Relaxed structures from a DFT study of CH3CH2I adsorbed on Ir(111) precovered with 1.9 hfac per nm²

They can include metastable forms and reference structures, such as a clean host or a free molecule. Learned potentials proposed many of the starting structures, and made any amorphous part.

A slab (C15F18H3Ir150O6), relaxed in rev-vdW-DF2 with the first 100 atoms held:
192
Lattice="13.643 0 0 -6.8215 11.8152 0 0 0 32.5" pbc="T T F"
Ir 1.364 0.788 6
Ir 4.093 0.788 6
Ir 6.821 0.788 6
Ir 9.55 0.788 6
Ir 12.279 0.788 6
Ir 0 3.151 6
Ir 2.729 3.151 6
Ir 5.457 3.151 6
Ir 8.186 3.151 6
Ir 10.914 3.151 6
Ir -1.364 5.514 6
Ir 1.364 5.514 6
Ir 4.093 5.514 6
Ir 6.822 5.514 6
Ir 9.55 5.514 6
Ir -2.729 7.877 6
Ir 0 7.877 6
Ir 2.729 7.877 6
Ir 5.457 7.877 6
Ir 8.186 7.877 6
Ir -4.093 10.24 6
Ir -1.364 10.24 6
Ir 1.364 10.24 6
Ir 4.093 10.24 6
Ir 6.822 10.24 6
Ir 0 0 8.228
Ir 2.729 0 8.228
Ir 5.457 0 8.228
Ir 8.186 0 8.228
Ir 10.914 0 8.228
Ir -1.364 2.363 8.228
Ir 1.364 2.363 8.228
Ir 4.093 2.363 8.228
Ir 6.822 2.363 8.228
Ir 9.55 2.363 8.228
Ir -2.729 4.726 8.228
Ir 0 4.726 8.228
Ir 2.729 4.726 8.228
Ir 5.457 4.726 8.228
Ir 8.186 4.726 8.228
Ir -4.093 7.089 8.228
Ir -1.364 7.089 8.228
Ir 1.364 7.089 8.228
Ir 4.093 7.089 8.228
Ir 6.821 7.089 8.228
Ir -5.457 9.452 8.228
Ir -2.729 9.452 8.228
Ir 0 9.452 8.228
Ir 2.729 9.452 8.228
Ir 5.457 9.452 8.228
Ir 0 1.575 10.456
Ir 2.729 1.575 10.456
Ir 5.457 1.575 10.456
Ir 8.186 1.575 10.456
Ir 10.914 1.575 10.456
Ir -1.364 3.938 10.456
Ir 1.364 3.938 10.456
Ir 4.093 3.938 10.456
Ir 6.822 3.938 10.456
Ir 9.55 3.938 10.456
Ir -2.729 6.301 10.456
Ir 0 6.301 10.456
Ir 2.729 6.301 10.456
Ir 5.457 6.301 10.456
Ir 8.186 6.301 10.456
Ir -4.093 8.665 10.456
Ir -1.364 8.665 10.456
Ir 1.364 8.665 10.456
Ir 4.093 8.665 10.456
Ir 6.821 8.665 10.456
Ir -5.457 11.027 10.456
Ir -2.729 11.027 10.456
Ir 0 11.027 10.456
Ir 2.729 11.027 10.456
Ir 5.457 11.027 10.456
Ir 1.364 0.788 12.684
Ir 4.093 0.788 12.684
Ir 6.821 0.788 12.684
Ir 9.55 0.788 12.684
Ir 12.279 0.788 12.684
Ir 0 3.151 12.684
Ir 2.729 3.151 12.684
Ir 5.457 3.151 12.684
Ir 8.186 3.151 12.684
Ir 10.914 3.151 12.684
Ir -1.364 5.514 12.684
Ir 1.364 5.514 12.684
Ir 4.093 5.514 12.684
Ir 6.822 5.514 12.684
Ir 9.55 5.514 12.684
Ir -2.729 7.877 12.684
Ir 0 7.877 12.684
Ir 2.729 7.877 12.684
Ir 5.457 7.877 12.684
Ir 8.186 7.877 12.684
Ir -4.093 10.24 12.684
Ir -1.364 10.24 12.684
Ir 1.364 10.24 12.684
Ir 4.093 10.24 12.684
Ir 6.822 10.24 12.684
Ir 0.002 0 14.892
Ir 2.724 0.004 14.883
Ir 5.46 0.006 14.901
Ir 8.17 0.009 14.917
Ir 10.914 0 14.89
Ir -1.363 2.363 14.891
Ir 1.369 2.379 14.901
Ir 4.101 2.38 14.933
Ir 6.813 2.363 14.912
Ir 9.534 2.357 14.902
Ir 0.017 4.735 14.916
Ir 2.732 4.734 14.913
Ir 8.168 4.725 14.932
Ir 10.914 4.719 14.884
Ir -1.35 7.081 14.906
Ir 1.369 7.083 14.901
Ir 4.104 7.073 14.932
Ir 6.825 7.082 14.913
Ir 9.543 7.088 14.901
Ir -2.743 9.443 14.906
Ir 5.47 9.441 14.901
Ir 8.186 9.432 14.918
Ir 0.001 9.468 14.907
Ir 2.737 9.455 14.884
Ir 5.457 4.725 14.981
Ir -2.718 6.278 17.046
Ir -1.366 8.663 17.047
Ir 1.379 8.688 17.046
Ir -2.757 11.028 17.049
Ir 2.699 1.527 17.061
Ir -0.012 1.569 17.083
Ir 10.925 1.568 17.078
Ir -1.355 3.915 17.072
Ir 4.081 3.887 17.115
Ir 9.605 3.941 17.062
Ir 6.869 3.958 17.115
Ir -0.035 6.299 17.126
Ir 5.418 6.332 17.116
Ir -4.08 8.697 17.13
Ir 4.066 8.717 17.064
Ir -5.483 11.031 17.076
Ir 0.015 11 17.13
Ir 2.742 11.05 17.072
Ir 5.456 11.041 17.077
Ir 5.439 1.533 17.152
Ir 8.195 1.596 17.195
Ir 1.377 3.921 17.192
Ir 2.7 6.337 17.152
Ir 8.228 6.309 17.156
Ir 6.798 8.662 17.189
O 7.233 3.569 19.05
O 5.571 6.848 19.049
C 7.43 2.202 19.115
O 3.567 3.771 19.052
C 2.284 4.282 19.116
C 6.657 7.702 19.114
C 6.022 1.55 19.232
C 2.423 5.827 19.233
O 0.128 6.588 19.209
C 7.924 6.807 19.234
O -3.905 8.406 19.21
O -0.317 10.996 19.21
C 5.941 0.185 19.714
C 1.279 6.579 19.713
C 9.148 7.418 19.716
H 5.354 2.227 19.787
H 7.67 5.892 19.791
H 3.341 6.068 19.79
F 9.564 2.568 20.148
F 5.276 9.371 20.146
F 1.538 2.25 20.15
C 8.383 1.929 20.298
C 1.571 3.592 20.298
C 6.418 8.666 20.296
F 0.296 4.025 20.45
F 7.434 9.549 20.449
F 8.642 0.608 20.451
F 10.045 5.486 20.742
F 3.828 0.401 20.759
F 2.526 8.296 20.762
C -3.809 6.806 20.962
C 1.461 7.481 20.958
C -1.753 11.71 20.96
F -2.634 7.39 21.22
F 0.382 8.237 21.185
F -1.86 10.398 21.197
F 7.83 2.37 21.454
F 2.228 3.853 21.455
F 6.31 7.968 21.453
F 5.596 0.494 22.048
F 1.704 6.726 22.049
F 9.036 6.93 22.043

A slab (C15F18H3Ir150O6), relaxed in rev-vdW-DF2 with the first 100 atoms held:
192
Lattice="13.643 0 0 -6.8215 11.8152 0 0 0 32.5" pbc="T T F"
Ir 1.364 0.788 6
Ir 4.093 0.788 6
Ir 6.821 0.788 6
Ir 9.55 0.788 6
Ir 12.279 0.788 6
Ir 0 3.151 6
Ir 2.729 3.151 6
Ir 5.457 3.151 6
Ir 8.186 3.151 6
Ir 10.914 3.151 6
Ir -1.364 5.514 6
Ir 1.364 5.514 6
Ir 4.093 5.514 6
Ir 6.822 5.514 6
Ir 9.55 5.514 6
Ir -2.729 7.877 6
Ir 0 7.877 6
Ir 2.729 7.877 6
Ir 5.457 7.877 6
Ir 8.186 7.877 6
Ir -4.093 10.24 6
Ir -1.364 10.24 6
Ir 1.364 10.24 6
Ir 4.093 10.24 6
Ir 6.822 10.24 6
Ir 0 0 8.228
Ir 2.729 0 8.228
Ir 5.457 0 8.228
Ir 8.186 0 8.228
Ir 10.914 0 8.228
Ir -1.364 2.363 8.228
Ir 1.364 2.363 8.228
Ir 4.093 2.363 8.228
Ir 6.822 2.363 8.228
Ir 9.55 2.363 8.228
Ir -2.729 4.726 8.228
Ir 0 4.726 8.228
Ir 2.729 4.726 8.228
Ir 5.457 4.726 8.228
Ir 8.186 4.726 8.228
Ir -4.093 7.089 8.228
Ir -1.364 7.089 8.228
Ir 1.364 7.089 8.228
Ir 4.093 7.089 8.228
Ir 6.821 7.089 8.228
Ir -5.457 9.452 8.228
Ir -2.729 9.452 8.228
Ir 0 9.452 8.228
Ir 2.729 9.452 8.228
Ir 5.457 9.452 8.228
Ir 0 1.575 10.456
Ir 2.729 1.575 10.456
Ir 5.457 1.575 10.456
Ir 8.186 1.575 10.456
Ir 10.914 1.575 10.456
Ir -1.364 3.938 10.456
Ir 1.364 3.938 10.456
Ir 4.093 3.938 10.456
Ir 6.822 3.938 10.456
Ir 9.55 3.938 10.456
Ir -2.729 6.301 10.456
Ir 0 6.301 10.456
Ir 2.729 6.301 10.456
Ir 5.457 6.301 10.456
Ir 8.186 6.301 10.456
Ir -4.093 8.665 10.456
Ir -1.364 8.665 10.456
Ir 1.364 8.665 10.456
Ir 4.093 8.665 10.456
Ir 6.821 8.665 10.456
Ir -5.457 11.027 10.456
Ir -2.729 11.027 10.456
Ir 0 11.027 10.456
Ir 2.729 11.027 10.456
Ir 5.457 11.027 10.456
Ir 1.364 0.788 12.684
Ir 4.093 0.788 12.684
Ir 6.821 0.788 12.684
Ir 9.55 0.788 12.684
Ir 12.279 0.788 12.684
Ir 0 3.151 12.684
Ir 2.729 3.151 12.684
Ir 5.457 3.151 12.684
Ir 8.186 3.151 12.684
Ir 10.914 3.151 12.684
Ir -1.364 5.514 12.684
Ir 1.364 5.514 12.684
Ir 4.093 5.514 12.684
Ir 6.822 5.514 12.684
Ir 9.55 5.514 12.684
Ir -2.729 7.877 12.684
Ir 0 7.877 12.684
Ir 2.729 7.877 12.684
Ir 5.457 7.877 12.684
Ir 8.186 7.877 12.684
Ir -4.093 10.24 12.684
Ir -1.364 10.24 12.684
Ir 1.364 10.24 12.684
Ir 4.093 10.24 12.684
Ir 6.822 10.24 12.684
Ir 2.732 0.006 14.901
Ir 5.441 0.01 14.917
Ir 8.185 0 14.89
Ir 10.916 -0.001 14.892
Ir 13.638 0.004 14.883
Ir -1.36 2.379 14.902
Ir 1.372 2.379 14.933
Ir 4.085 2.363 14.912
Ir 6.806 2.357 14.902
Ir 9.551 2.363 14.891
Ir -2.711 4.735 14.916
Ir 0.003 4.733 14.913
Ir 5.44 4.725 14.932
Ir 8.185 4.719 14.884
Ir -4.079 7.081 14.906
Ir -1.36 7.083 14.901
Ir 1.375 7.073 14.932
Ir 4.096 7.082 14.913
Ir 6.814 7.088 14.902
Ir 2.742 9.441 14.901
Ir 5.457 9.432 14.918
Ir 8.172 9.443 14.906
Ir -2.728 9.468 14.907
Ir 0.008 9.455 14.884
Ir 2.729 4.725 14.98
Ir 8.196 6.278 17.047
Ir -4.095 8.663 17.047
Ir -1.35 8.688 17.046
Ir -5.485 11.028 17.049
Ir -0.03 1.526 17.061
Ir 8.196 1.568 17.078
Ir 10.902 1.569 17.083
Ir 1.354 3.887 17.114
Ir 6.877 3.941 17.062
Ir 9.56 3.916 17.072
Ir 4.14 3.959 17.113
Ir -2.764 6.3 17.127
Ir 2.689 6.331 17.114
Ir 1.337 8.717 17.063
Ir 6.835 8.697 17.131
Ir -2.714 11 17.131
Ir 0.013 11.05 17.072
Ir 2.727 11.041 17.077
Ir 5.431 11.031 17.076
Ir 2.712 1.532 17.152
Ir 5.466 1.598 17.198
Ir -1.35 3.92 17.195
Ir -0.029 6.336 17.151
Ir 5.5 6.311 17.156
Ir 4.067 8.661 17.192
O 2.842 6.838 19.05
C 4.7 2.209 19.116
O 4.495 3.574 19.05
O 0.848 3.776 19.052
C -0.437 4.28 19.117
C 3.923 7.697 19.115
C 3.293 1.547 19.23
C -0.308 5.829 19.231
O -2.605 6.583 19.212
C 5.198 6.808 19.232
O 7.005 8.414 19.213
O -3.037 10.995 19.213
C 3.235 0.185 19.728
C -1.46 6.559 19.728
C 6.408 7.436 19.729
H 2.624 2.219 19.789
H 4.948 5.894 19.793
H 0.608 6.073 19.791
F 6.831 2.589 20.149
F 2.529 9.353 20.149
F -1.17 2.244 20.152
C 5.654 1.944 20.3
C -1.144 3.586 20.301
C 3.676 8.657 20.299
F 5.919 0.624 20.457
F 11.222 4.013 20.457
F 4.687 9.547 20.454
F 1.08 0.149 20.68
F 7.525 5.591 20.676
F -0.437 8.459 20.67
C 7.086 6.839 20.986
C -1.285 7.445 20.985
C -4.443 11.711 20.985
F 8.129 7.571 21.386
F -2.445 7.97 21.39
F -4.337 10.439 21.379
F 5.098 2.384 21.456
F -0.486 3.849 21.458
F 3.574 7.957 21.456
F 2.734 0.702 22.004
F -0.742 6.745 21.998
F 6.208 6.733 22.002

A slab (C15F18H3Ir150O6), relaxed in rev-vdW-DF2 with the first 100 atoms held:
192
Lattice="13.643 0 0 -6.8215 11.8152 0 0 0 32.5" pbc="T T F"
Ir 1.364 0.788 6
Ir 4.093 0.788 6
Ir 6.821 0.788 6
Ir 9.55 0.788 6
Ir 12.279 0.788 6
Ir 0 3.151 6
Ir 2.729 3.151 6
Ir 5.457 3.151 6
Ir 8.186 3.151 6
Ir 10.914 3.151 6
Ir -1.364 5.514 6
Ir 1.364 5.514 6
Ir 4.093 5.514 6
Ir 6.822 5.514 6
Ir 9.55 5.514 6
Ir -2.729 7.877 6
Ir 0 7.877 6
Ir 2.729 7.877 6
Ir 5.457 7.877 6
Ir 8.186 7.877 6
Ir -4.093 10.24 6
Ir -1.364 10.24 6
Ir 1.364 10.24 6
Ir 4.093 10.24 6
Ir 6.822 10.24 6
Ir 0 0 8.228
Ir 2.729 0 8.228
Ir 5.457 0 8.228
Ir 8.186 0 8.228
Ir 10.914 0 8.228
Ir -1.364 2.363 8.228
Ir 1.364 2.363 8.228
Ir 4.093 2.363 8.228
Ir 6.822 2.363 8.228
Ir 9.55 2.363 8.228
Ir -2.729 4.726 8.228
Ir 0 4.726 8.228
Ir 2.729 4.726 8.228
Ir 5.457 4.726 8.228
Ir 8.186 4.726 8.228
Ir -4.093 7.089 8.228
Ir -1.364 7.089 8.228
Ir 1.364 7.089 8.228
Ir 4.093 7.089 8.228
Ir 6.821 7.089 8.228
Ir -5.457 9.452 8.228
Ir -2.729 9.452 8.228
Ir 0 9.452 8.228
Ir 2.729 9.452 8.228
Ir 5.457 9.452 8.228
Ir 0 1.575 10.456
Ir 2.729 1.575 10.456
Ir 5.457 1.575 10.456
Ir 8.186 1.575 10.456
Ir 10.914 1.575 10.456
Ir -1.364 3.938 10.456
Ir 1.364 3.938 10.456
Ir 4.093 3.938 10.456
Ir 6.822 3.938 10.456
Ir 9.55 3.938 10.456
Ir -2.729 6.301 10.456
Ir 0 6.301 10.456
Ir 2.729 6.301 10.456
Ir 5.457 6.301 10.456
Ir 8.186 6.301 10.456
Ir -4.093 8.665 10.456
Ir -1.364 8.665 10.456
Ir 1.364 8.665 10.456
Ir 4.093 8.665 10.456
Ir 6.821 8.665 10.456
Ir -5.457 11.027 10.456
Ir -2.729 11.027 10.456
Ir 0 11.027 10.456
Ir 2.729 11.027 10.456
Ir 5.457 11.027 10.456
Ir 1.364 0.788 12.684
Ir 4.093 0.788 12.684
Ir 6.821 0.788 12.684
Ir 9.55 0.788 12.684
Ir 12.279 0.788 12.684
Ir 0 3.151 12.684
Ir 2.729 3.151 12.684
Ir 5.457 3.151 12.684
Ir 8.186 3.151 12.684
Ir 10.914 3.151 12.684
Ir -1.364 5.514 12.684
Ir 1.364 5.514 12.684
Ir 4.093 5.514 12.684
Ir 6.822 5.514 12.684
Ir 9.55 5.514 12.684
Ir -2.729 7.877 12.684
Ir 0 7.877 12.684
Ir 2.729 7.877 12.684
Ir 5.457 7.877 12.684
Ir 8.186 7.877 12.684
Ir -4.093 10.24 12.684
Ir -1.364 10.24 12.684
Ir 1.364 10.24 12.684
Ir 4.093 10.24 12.684
Ir 6.822 10.24 12.684
Ir 0.002 0 14.892
Ir 2.724 0.004 14.883
Ir 5.46 0.006 14.901
Ir 8.17 0.009 14.916
Ir 10.914 0 14.89
Ir -1.363 2.363 14.891
Ir 1.369 2.379 14.901
Ir 4.101 2.38 14.933
Ir 6.813 2.363 14.912
Ir 9.534 2.357 14.902
Ir 0.017 4.735 14.915
Ir 2.732 4.734 14.914
Ir 8.168 4.725 14.932
Ir 10.914 4.718 14.884
Ir -1.35 7.081 14.906
Ir 1.369 7.083 14.901
Ir 4.104 7.072 14.932
Ir 6.825 7.082 14.913
Ir 9.543 7.088 14.901
Ir -2.742 9.443 14.906
Ir 5.47 9.441 14.901
Ir 8.187 9.432 14.917
Ir 0.001 9.468 14.907
Ir 2.737 9.455 14.884
Ir 5.457 4.725 14.981
Ir -2.718 6.278 17.046
Ir -1.366 8.663 17.046
Ir 1.379 8.689 17.046
Ir -2.757 11.028 17.049
Ir 2.699 1.527 17.061
Ir -0.012 1.569 17.083
Ir 10.925 1.568 17.078
Ir -1.355 3.915 17.072
Ir 4.081 3.887 17.116
Ir 9.605 3.94 17.062
Ir 6.869 3.958 17.115
Ir -0.036 6.298 17.126
Ir 5.418 6.332 17.116
Ir -4.08 8.698 17.129
Ir 4.066 8.717 17.064
Ir -5.483 11.031 17.076
Ir 0.015 11 17.13
Ir 2.742 11.05 17.072
Ir 5.456 11.041 17.077
Ir 5.439 1.533 17.151
Ir 8.194 1.595 17.194
Ir 1.376 3.921 17.19
Ir 2.701 6.338 17.151
Ir 8.229 6.309 17.155
Ir 6.798 8.662 17.188
O 7.236 3.568 19.049
O 5.572 6.85 19.049
C 7.43 2.2 19.114
O 3.563 3.766 19.051
C 2.28 4.28 19.114
C 6.66 7.703 19.113
C 6.021 1.552 19.232
C 2.425 5.823 19.234
O 0.132 6.588 19.206
C 7.924 6.806 19.235
O -3.905 8.406 19.208
O -0.321 10.997 19.208
C 5.934 0.186 19.71
C 1.287 6.586 19.704
C 9.152 7.412 19.709
H 5.354 2.229 19.785
H 7.671 5.891 19.79
H 3.345 6.063 19.787
F 9.563 2.564 20.149
F 5.278 9.369 20.149
F 1.538 2.251 20.154
C 8.383 1.923 20.296
C 1.562 3.594 20.296
C 6.424 8.668 20.294
F 8.643 0.602 20.445
F 0.285 4.022 20.436
F 7.437 9.556 20.439
F 3.828 0.435 20.765
F 9.989 5.462 20.763
F 2.613 8.203 20.832
C -3.795 6.796 20.949
C 1.464 7.498 20.944
C -1.766 11.71 20.952
F 0.447 8.36 21.07
F -2.586 7.329 21.154
F -1.906 10.396 21.163
F 7.829 2.36 21.454
F 2.211 3.866 21.456
F 6.327 7.972 21.454
F 5.602 0.459 22.048
F 9.091 6.991 22.049
F 1.537 6.743 22.06

A slab (C15F18H3Ir150O6), relaxed in rev-vdW-DF2 with the first 100 atoms held:
192
Lattice="13.643 0 0 -6.8215 11.8152 0 0 0 32.5" pbc="T T F"
Ir 1.364 0.788 6
Ir 4.093 0.788 6
Ir 6.821 0.788 6
Ir 9.55 0.788 6
Ir 12.279 0.788 6
Ir 0 3.151 6
Ir 2.729 3.151 6
Ir 5.457 3.151 6
Ir 8.186 3.151 6
Ir 10.914 3.151 6
Ir -1.364 5.514 6
Ir 1.364 5.514 6
Ir 4.093 5.514 6
Ir 6.822 5.514 6
Ir 9.55 5.514 6
Ir -2.729 7.877 6
Ir 0 7.877 6
Ir 2.729 7.877 6
Ir 5.457 7.877 6
Ir 8.186 7.877 6
Ir -4.093 10.24 6
Ir -1.364 10.24 6
Ir 1.364 10.24 6
Ir 4.093 10.24 6
Ir 6.822 10.24 6
Ir 0 0 8.228
Ir 2.729 0 8.228
Ir 5.457 0 8.228
Ir 8.186 0 8.228
Ir 10.914 0 8.228
Ir -1.364 2.363 8.228
Ir 1.364 2.363 8.228
Ir 4.093 2.363 8.228
Ir 6.822 2.363 8.228
Ir 9.55 2.363 8.228
Ir -2.729 4.726 8.228
Ir 0 4.726 8.228
Ir 2.729 4.726 8.228
Ir 5.457 4.726 8.228
Ir 8.186 4.726 8.228
Ir -4.093 7.089 8.228
Ir -1.364 7.089 8.228
Ir 1.364 7.089 8.228
Ir 4.093 7.089 8.228
Ir 6.821 7.089 8.228
Ir -5.457 9.452 8.228
Ir -2.729 9.452 8.228
Ir 0 9.452 8.228
Ir 2.729 9.452 8.228
Ir 5.457 9.452 8.228
Ir 0 1.575 10.456
Ir 2.729 1.575 10.456
Ir 5.457 1.575 10.456
Ir 8.186 1.575 10.456
Ir 10.914 1.575 10.456
Ir -1.364 3.938 10.456
Ir 1.364 3.938 10.456
Ir 4.093 3.938 10.456
Ir 6.822 3.938 10.456
Ir 9.55 3.938 10.456
Ir -2.729 6.301 10.456
Ir 0 6.301 10.456
Ir 2.729 6.301 10.456
Ir 5.457 6.301 10.456
Ir 8.186 6.301 10.456
Ir -4.093 8.665 10.456
Ir -1.364 8.665 10.456
Ir 1.364 8.665 10.456
Ir 4.093 8.665 10.456
Ir 6.821 8.665 10.456
Ir -5.457 11.027 10.456
Ir -2.729 11.027 10.456
Ir 0 11.027 10.456
Ir 2.729 11.027 10.456
Ir 5.457 11.027 10.456
Ir 1.364 0.788 12.684
Ir 4.093 0.788 12.684
Ir 6.821 0.788 12.684
Ir 9.55 0.788 12.684
Ir 12.279 0.788 12.684
Ir 0 3.151 12.684
Ir 2.729 3.151 12.684
Ir 5.457 3.151 12.684
Ir 8.186 3.151 12.684
Ir 10.914 3.151 12.684
Ir -1.364 5.514 12.684
Ir 1.364 5.514 12.684
Ir 4.093 5.514 12.684
Ir 6.822 5.514 12.684
Ir 9.55 5.514 12.684
Ir -2.729 7.877 12.684
Ir 0 7.877 12.684
Ir 2.729 7.877 12.684
Ir 5.457 7.877 12.684
Ir 8.186 7.877 12.684
Ir -4.093 10.24 12.684
Ir -1.364 10.24 12.684
Ir 1.364 10.24 12.684
Ir 4.093 10.24 12.684
Ir 6.822 10.24 12.684
Ir 0.002 -0.001 14.892
Ir 2.724 0.004 14.884
Ir 5.46 0.006 14.902
Ir 8.17 0.01 14.917
Ir 10.914 0 14.89
Ir -1.363 2.363 14.891
Ir 1.369 2.379 14.902
Ir 4.101 2.379 14.933
Ir 6.814 2.363 14.912
Ir 9.534 2.357 14.902
Ir 0.018 4.735 14.916
Ir 2.732 4.733 14.913
Ir 8.168 4.725 14.932
Ir 10.914 4.719 14.884
Ir -1.35 7.081 14.906
Ir 1.369 7.083 14.901
Ir 4.104 7.073 14.932
Ir 6.824 7.082 14.913
Ir 9.543 7.088 14.901
Ir -2.743 9.443 14.906
Ir 5.47 9.441 14.901
Ir 8.186 9.432 14.918
Ir 0.001 9.468 14.907
Ir 2.737 9.455 14.884
Ir 5.457 4.725 14.98
Ir -2.719 6.278 17.046
Ir -1.366 8.663 17.047
Ir 1.379 8.688 17.046
Ir -2.756 11.028 17.049
Ir 2.699 1.526 17.061
Ir -0.012 1.569 17.083
Ir 10.925 1.568 17.078
Ir -1.354 3.915 17.072
Ir 4.082 3.887 17.114
Ir 9.605 3.941 17.061
Ir 6.869 3.959 17.113
Ir -0.035 6.3 17.127
Ir 5.418 6.331 17.115
Ir -4.079 8.696 17.131
Ir 4.065 8.717 17.064
Ir -5.483 11.031 17.076
Ir 0.014 11 17.132
Ir 2.742 11.05 17.072
Ir 5.456 11.041 17.077
Ir 5.44 1.532 17.151
Ir 8.195 1.598 17.198
Ir 1.379 3.92 17.195
Ir 2.699 6.337 17.152
Ir 8.229 6.311 17.155
Ir 6.796 8.661 17.192
C 7.427 2.21 19.116
O 7.223 3.574 19.05
O 3.575 3.776 19.052
C 2.29 4.279 19.117
O 5.573 6.838 19.051
C 6.654 7.697 19.115
C 6.02 1.548 19.23
C 2.419 5.828 19.232
O 0.121 6.58 19.211
C 7.93 6.807 19.232
O -3.907 8.414 19.213
O -0.309 10.996 19.214
C 5.962 0.186 19.729
C 1.267 6.559 19.726
C 9.138 7.438 19.731
H 5.352 2.221 19.788
H 7.679 5.893 19.792
H 3.335 6.072 19.793
F 1.559 2.242 20.151
F 9.554 2.597 20.155
F 5.26 9.348 20.155
C 8.38 1.944 20.301
C 1.584 3.584 20.301
C 6.411 8.657 20.299
F 7.418 9.552 20.447
F 8.653 0.625 20.452
F 0.307 4.011 20.457
F 10.362 5.644 20.638
F 3.8 0.109 20.659
F 2.339 8.421 20.695
C -3.822 6.842 20.986
C 1.44 7.446 20.983
C -1.719 11.711 20.983
F -2.847 7.633 21.444
F 0.29 8.019 21.351
F -1.584 10.449 21.399
F 7.821 2.376 21.458
F 2.241 3.847 21.457
F 6.32 7.958 21.458
F 5.424 0.728 21.991
F 8.929 6.628 21.97
F 1.92 6.725 22.015
